Relaxed crystal structures

Tl2TeI4 (I4/mmm), relaxed in r2SCAN+rVV10:
{"group": "I4/mmm", "cell": {"a": 8.189, "c": 8.596}, "sites": [["Tl", "4d", 0, 0.5, 0.25], ["Te", "2a", 0, 0, 0], ["I", "8h", 0.2571, 0.2571, 0]]}

Tl5TeI3 (P1), relaxed in r2SCAN+rVV10:
{"group": "P1", "cell": {"a": 7.86, "b": 8.142, "c": 6.939, "alpha": 62.95, "beta": 62.79, "gamma": 79.52}, "sites": [["Te", "1a", 0, 0, 0], ["I", "1a", 0.7491, 0.5635, 0.8409], ["I", "1a", 0.1483, 0.4238, 0.1894], ["I", "1a", 0.6221, 0.1411, 0.6229], ["Tl", "1a", 0.0484, 0.9584, 0.5466], ["Tl", "1a", 0.3401, 0.7918, 1.1206], ["Tl", "1a", 0.7279, 0.6203, 0.3317], ["Tl", "1a", 0.1998, 0.3896, 0.6941], ["Tl", "1a", 0.574, 0.1363, 0.165]]}

AlTeI (Pnnm), relaxed in r2SCAN+rVV10:
{"group": "Pnnm", "cell": {"a": 6.172, "b": 16.895, "c": 4.138}, "sites": [["Al", "4g", 0.4673, 0.3074, 0], ["Te", "4g", 0.2358, 0.1751, 0], ["I", "4g", 0.2304, 0.4274, 0]]}

In2AlTeI3 (P21), relaxed in r2SCAN+rVV10:
{"group": "P2_1", "cell": {"a": 8.526, "b": 7.919, "c": 8.293, "beta": 105.76}, "sites": [["Al", "2a", 0.2638, 0.25, 0.1961], ["Te", "2a", 0.4819, 1.0239, 0.2405], ["I", "2a", 0.4108, 0.543, 0.2227], ["I", "2a", 0.059, 0.2525, 0.9035], ["I", "2a", 0.1177, 0.2482, 0.4284], ["In", "2a", 0.2751, 0.834, 0.9062], ["In", "2a", 0.2946, 0.8359, 0.4754]]}

Tl2AlTeI3 (P21), relaxed in r2SCAN+rVV10:
{"group": "P2_1", "cell": {"a": 8.038, "b": 8.003, "c": 8.868, "beta": 106.42}, "sites": [["Al", "2a", 0.2867, 0.25, 0.199], ["Te", "2a", 0.5198, 1.03, 0.26], ["I", "2a", 0.445, 0.5401, 0.2363], ["I", "2a", 0.0889, 0.2512, 0.9116], ["I", "2a", 0.0989, 0.254, 0.3925], ["Tl", "2a", 0.2778, 0.8183, 0.9361], ["Tl", "2a", 0.2776, 0.822, 0.4489]]}

Tl3AlTeI4 (P1), relaxed in r2SCAN+rVV10:
{"group": "P1", "cell": {"a": 7.148, "b": 7.134, "c": 6.942, "alpha": 87.39, "beta": 100.01, "gamma": 90.98}, "sites": [["Al", "1a", 0.5, 0.5, 0.5], ["Te", "1a", 0.8164, 0.6605, 0.6023], ["I", "1a", 0.3408, 0.4128, 0.7979], ["I", "1a", 0.2588, 0.6964, 0.2577], ["I", "1a", 0.5183, 0.178, 0.345], ["I", "1a", -0.0872, 0.1026, -0.0179], ["Tl", "1a", 0.5037, 0.9275, 0.7839], ["Tl", "1a", -0.203, 0.5369, 0.0678], ["Tl", "1a", 0.9951, 1.0822, 0.4978]]}

Tl2AlTeI3 (P21), relaxed in r2SCAN:
{"group": "P2_1", "cell": {"a": 8.2, "b": 8.153, "c": 9.089, "beta": 106.48}, "sites": [["Al", "2a", 0.2818, 0.25, 0.1985], ["Te", "2a", 0.5122, 0.035, 0.2584], ["I", "2a", 0.4357, 0.537, 0.2346], ["I", "2a", 0.087, 0.2481, 0.9185], ["I", "2a", 0.0952, 0.251, 0.3849], ["Tl", "2a", 0.2846, 0.823, 0.94], ["Tl", "2a", 0.2852, 0.8289, 0.4494]]}

Tl2AlTeI3 (P21/c), relaxed in r2SCAN+rVV10:
{"group": "P2_1/n", "cell": {"a": 8.051, "b": 9.909, "c": 13.809, "beta": 92.57}, "sites": [["Al", "4e", 0.2405, 0.2277, 0.4149], ["Te", "4e", 0.9697, 0.3358, 0.3584], ["I", "4e", 0.2409, 0.9679, 0.427], ["I", "4e", 0.3413, 0.3223, 0.5827], ["I", "4e", 0.4839, 0.2748, 0.3036], ["Tl", "4e", 0.1934, 0.6042, 0.4311], ["Tl", "4e", 0.2081, 0.9666, 0.6726]]}

Tl2AlTeI3 (P-1), relaxed in r2SCAN+rVV10:
{"group": "P-1", "cell": {"a": 7.789, "b": 8.018, "c": 9.318, "alpha": 89.94, "beta": 107.62, "gamma": 92.71}, "sites": [["Al", "2i", 0.2998, 0.2329, 0.2042], ["Te", "2i", 0.5101, -0.0063, 0.2525], ["I", "2i", 0.5022, 0.5051, 0.2713], ["I", "2i", 0.1074, 0.2566, 0.9261], ["I", "2i", 0.092, 0.228, 0.3746], ["Tl", "2i", 0.2902, 0.7562, 0.9532], ["Tl", "2i", 0.2626, 0.8025, 0.4358]]}
